Relaxed crystal structures

NiCu8Sn3 (Cmcm), relaxed in r2SCAN:
{"group": "Cmcm", "cell": {"a": 16.431, "b": 9.509, "c": 4.258}, "sites": [["Sn", "4c", 0, 0.3309, 0.25], ["Sn", "8g", 0.3377, 0.3312, 0.25], ["Ni", "4c", 0, 0.83, 0.25], ["Cu", "8g", 0.3305, 0.8484, 0.25], ["Cu", "8g", 0.075, 0.073, 0.25], ["Cu", "8g", 0.2517, 0.0799, 0.25], ["Cu", "8g", 0.4106, 0.0773, 0.25]]}

PdCu8Sn3 (Cmcm), relaxed in r2SCAN:
{"group": "Cmcm", "cell": {"a": 16.729, "b": 9.524, "c": 4.306}, "sites": [["Sn", "4c", 0, 0.343, 0.25], ["Sn", "8g", 0.3331, 0.3311, 0.25], ["Pd", "4c", 0, 0.8309, 0.25], ["Cu", "8g", 0.332, 0.8446, 0.25], ["Cu", "8g", 0.0808, 0.0777, 0.25], ["Cu", "8g", 0.2529, 0.0776, 0.25], ["Cu", "8g", 0.4059, 0.0769, 0.25]]}

MnCu5Sn2 (Amm2), relaxed in r2SCAN:
{"group": "Amm2", "cell": {"a": 4.33, "b": 5.589, "c": 9.601}, "sites": [["Sn", "2a", 0, 0, 0.3333], ["Mn", "2a", 0, 0, 0.8429], ["Cu", "4d", 0, 0.2353, 0.0805], ["Sn", "2b", 0.5, 0, 0.6606], ["Cu", "2b", 0.5, 0, 0.1489], ["Cu", "4e", 0.5, 0.2353, 0.9203]]}

Li3PtCu5Sn3 (Cmc21), relaxed in r2SCAN:
{"group": "Cmc2_1", "cell": {"a": 12.857, "b": 7.439, "c": 7.677}, "sites": [["Li", "4a", 0, 0.0005, 0], ["Li", "8b", 0.3333, -0.0003, -0.0005], ["Sn", "4a", 0, 0.3334, 0.2451], ["Sn", "8b", 0.3318, 0.335, 0.2489], ["Pt", "4a", 0, 0.3304, 0.5862], ["Cu", "8b", 0.3324, 0.3341, 0.5875], ["Cu", "4a", 0, 0.3277, 0.9163], ["Cu", "8b", 0.3318, 0.3347, 0.9078]]}

Li3PtAg5Sn3 (P3m1), relaxed in r2SCAN:
{"group": "P3m1", "cell": {"a": 4.642, "c": 11.328}, "sites": [["Sn", "1a", 0, 0, 0.008], ["Pt", "1a", 0, 0, 0.2531], ["Li", "1a", 0, 0, 0.4926], ["Ag", "1a", 0, 0, 0.7487], ["Ag", "1b", "1/3", "2/3", 0.0626], ["Sn", "1b", "1/3", "2/3", 0.3107], ["Ag", "1b", "1/3", "2/3", 0.5677], ["Li", "1b", "1/3", "2/3", 0.818], ["Li", "1c", "2/3", "1/3", 0.163], ["Ag", "1c", "2/3", "1/3", 0.4083], ["Sn", "1c", "2/3", "1/3", 0.6582], ["Ag", "1c", "2/3", "1/3", 0.9075]]}

Li4PtAg4Sn3 (P3m1), relaxed in r2SCAN:
{"group": "P3m1", "cell": {"a": 4.599, "c": 11.333}, "sites": [["Sn", "1a", 0, 0, 0.012], ["Pt", "1a", 0, 0, 0.2504], ["Li", "1a", 0, 0, 0.4969], ["Ag", "1a", 0, 0, 0.7572], ["Li", "1b", "1/3", "2/3", 0.082], ["Sn", "1b", "1/3", "2/3", 0.3206], ["Ag", "1b", "1/3", "2/3", 0.5743], ["Li", "1b", "1/3", "2/3", 0.8315], ["Li", "1c", "2/3", "1/3", 0.1716], ["Ag", "1c", "2/3", "1/3", 0.4184], ["Sn", "1c", "2/3", "1/3", 0.669], ["Ag", "1c", "2/3", "1/3", 0.9226]]}

Li4PtAg3AuSn3 (P3m1), relaxed in r2SCAN:
{"group": "P3m1", "cell": {"a": 4.596, "c": 11.294}, "sites": [["Sn", "1a", 0, 0, 0.012], ["Pt", "1a", 0, 0, 0.2512], ["Li", "1a", 0, 0, 0.4977], ["Ag", "1a", 0, 0, 0.7547], ["Li", "1b", "1/3", "2/3", 0.083], ["Sn", "1b", "1/3", "2/3", 0.3223], ["Ag", "1b", "1/3", "2/3", 0.5766], ["Li", "1b", "1/3", "2/3", 0.837], ["Li", "1c", "2/3", "1/3", 0.1735], ["Ag", "1c", "2/3", "1/3", 0.4206], ["Sn", "1c", "2/3", "1/3", 0.6739], ["Au", "1c", "2/3", "1/3", 0.9308]]}

Li4PtAg4Sn3 (P31m), relaxed in r2SCAN:
{"group": "P31m", "cell": {"a": 7.987, "c": 11.302}, "sites": [["Sn", "3c", 0.3444, 0, 0.012], ["Pt", "3c", 0.3449, 0, 0.2532], ["Li", "3c", 0.3485, 0, 0.4962], ["Ag", "3c", 0.3453, 0, 0.7505], ["Ag", "1a", 0, 0, 0.0502], ["Li", "2b", "1/3", "2/3", 0.091], ["Sn", "1a", 0, 0, 0.2988], ["Sn", "2b", "1/3", "2/3", 0.3286], ["Li", "1a", 0, 0, 0.556], ["Ag", "2b", "1/3", "2/3", 0.587], ["Li", "1a", 0, 0, 0.8104], ["Li", "2b", "1/3", "2/3", 0.8386], ["Li", "3c", 0.672, 0, 0.1684], ["Ag", "3c", 0.6836, 0, 0.4131], ["Sn", "3c", 0.679, 0, 0.6634], ["Ag", "3c", 0.6746, 0, 0.9172]]}

Li7Pt2Ag9Sn6 (P3m1), relaxed in r2SCAN:
{"group": "P3m1", "cell": {"a": 4.61, "c": 22.723}, "sites": [["Sn", "1a", 0, 0, 0], ["Ag", "1b", "1/3", "2/3", 0.0355], ["Li", "1c", "2/3", "1/3", 0.0777], ["Pt", "1a", 0, 0, 0.1224], ["Sn", "1b", "1/3", "2/3", 0.1594], ["Li", "1c", "2/3", "1/3", 0.1938], ["Li", "1a", 0, 0, 0.2392], ["Pt", "1b", "1/3", "2/3", 0.2797], ["Sn", "1c", "2/3", "1/3", 0.3137], ["Ag", "1a", 0, 0, 0.3614], ["Li", "1b", "1/3", "2/3", 0.4016], ["Ag", "1c", "2/3", "1/3", 0.4403], ["Sn", "1a", 0, 0, 0.4866], ["Ag", "1b", "1/3", "2/3", 0.5303], ["Li", "1c", "2/3", "1/3", 0.571], ["Ag", "1a", 0, 0, 0.6127], ["Sn", "1b", "1/3", "2/3", 0.6563], ["Ag", "1c", "2/3", "1/3", 0.7002], ["Li", "1a", 0, 0, 0.7418], ["Ag", "1b", "1/3", "2/3", 0.7827], ["Sn", "1c", "2/3", "1/3", 0.8261], ["Ag", "1a", 0, 0, 0.8715], ["Li", "1b", "1/3", "2/3", 0.9095], ["Ag", "1c", "2/3", "1/3", 0.9512]]}

Li7Pt2Ag9Sn6 (Pmm2), relaxed in r2SCAN:
{"group": "Pmm2", "cell": {"a": 4.578, "b": 4.588, "c": 19.957}, "sites": [["Sn", "1a", 0, 0, 0], ["Li", "1d", 0.5, 0.5, -0.004], ["Pt", "1b", 0, 0.5, 0.0745], ["Li", "1c", 0.5, 0, 0.0782], ["Li", "1a", 0, 0, 0.1532], ["Sn", "1d", 0.5, 0.5, 0.1515], ["Ag", "1b", 0, 0.5, 0.2312], ["Pt", "1c", 0.5, 0, 0.2295], ["Sn", "1a", 0, 0, 0.3092], ["Li", "1d", 0.5, 0.5, 0.3111], ["Ag", "1b", 0, 0.5, 0.3973], ["Ag", "1c", 0.5, 0, 0.3958], ["Li", "1a", 0, 0, 0.4833], ["Sn", "1d", 0.5, 0.5, 0.4822], ["Ag", "1b", 0, 0.5, 0.569], ["Ag", "1c", 0.5, 0, 0.5692], ["Sn", "1a", 0, 0, 0.6547], ["Li", "1d", 0.5, 0.5, 0.6549], ["Ag", "1b", 0, 0.5, 0.7396], ["Ag", "1c", 0.5, 0, 0.7415], ["Li", "1a", 0, 0, 0.8266], ["Sn", "1d", 0.5, 0.5, 0.827], ["Ag", "1b", 0, 0.5, 0.9127], ["Ag", "1c", 0.5, 0, 0.914]]}

Li7Pt2Ag9Sn6 (P3m1), relaxed in r2SCAN:
{"group": "P3m1", "cell": {"a": 4.516, "c": 24.727}, "sites": [["Sn", "1b", "1/3", "2/3", 0], ["Pt", "1c", "2/3", "1/3", 0.0509], ["Li", "1a", 0, 0, 0.0632], ["Li", "1b", "1/3", "2/3", 0.1063], ["Sn", "1c", "2/3", "1/3", 0.158], ["Pt", "1b", "1/3", "2/3", 0.2081], ["Li", "1a", 0, 0, 0.223], ["Ag", "1c", "2/3", "1/3", 0.2689], ["Sn", "1b", "1/3", "2/3", 0.3187], ["Ag", "1c", "2/3", "1/3", 0.3787], ["Li", "1a", 0, 0, 0.4046], ["Ag", "1b", "1/3", "2/3", 0.4344], ["Sn", "1c", "2/3", "1/3", 0.4909], ["Ag", "1b", "1/3", "2/3", 0.5459], ["Li", "1a", 0, 0, 0.5734], ["Ag", "1c", "2/3", "1/3", 0.6041], ["Sn", "1b", "1/3", "2/3", 0.6597], ["Ag", "1c", "2/3", "1/3", 0.7149], ["Li", "1a", 0, 0, 0.7469], ["Ag", "1b", "1/3", "2/3", 0.7734], ["Sn", "1c", "2/3", "1/3", 0.8281], ["Ag", "1b", "1/3", "2/3", 0.885], ["Li", "1a", 0, 0, 0.913], ["Ag", "1c", "2/3", "1/3", 0.9404]]}
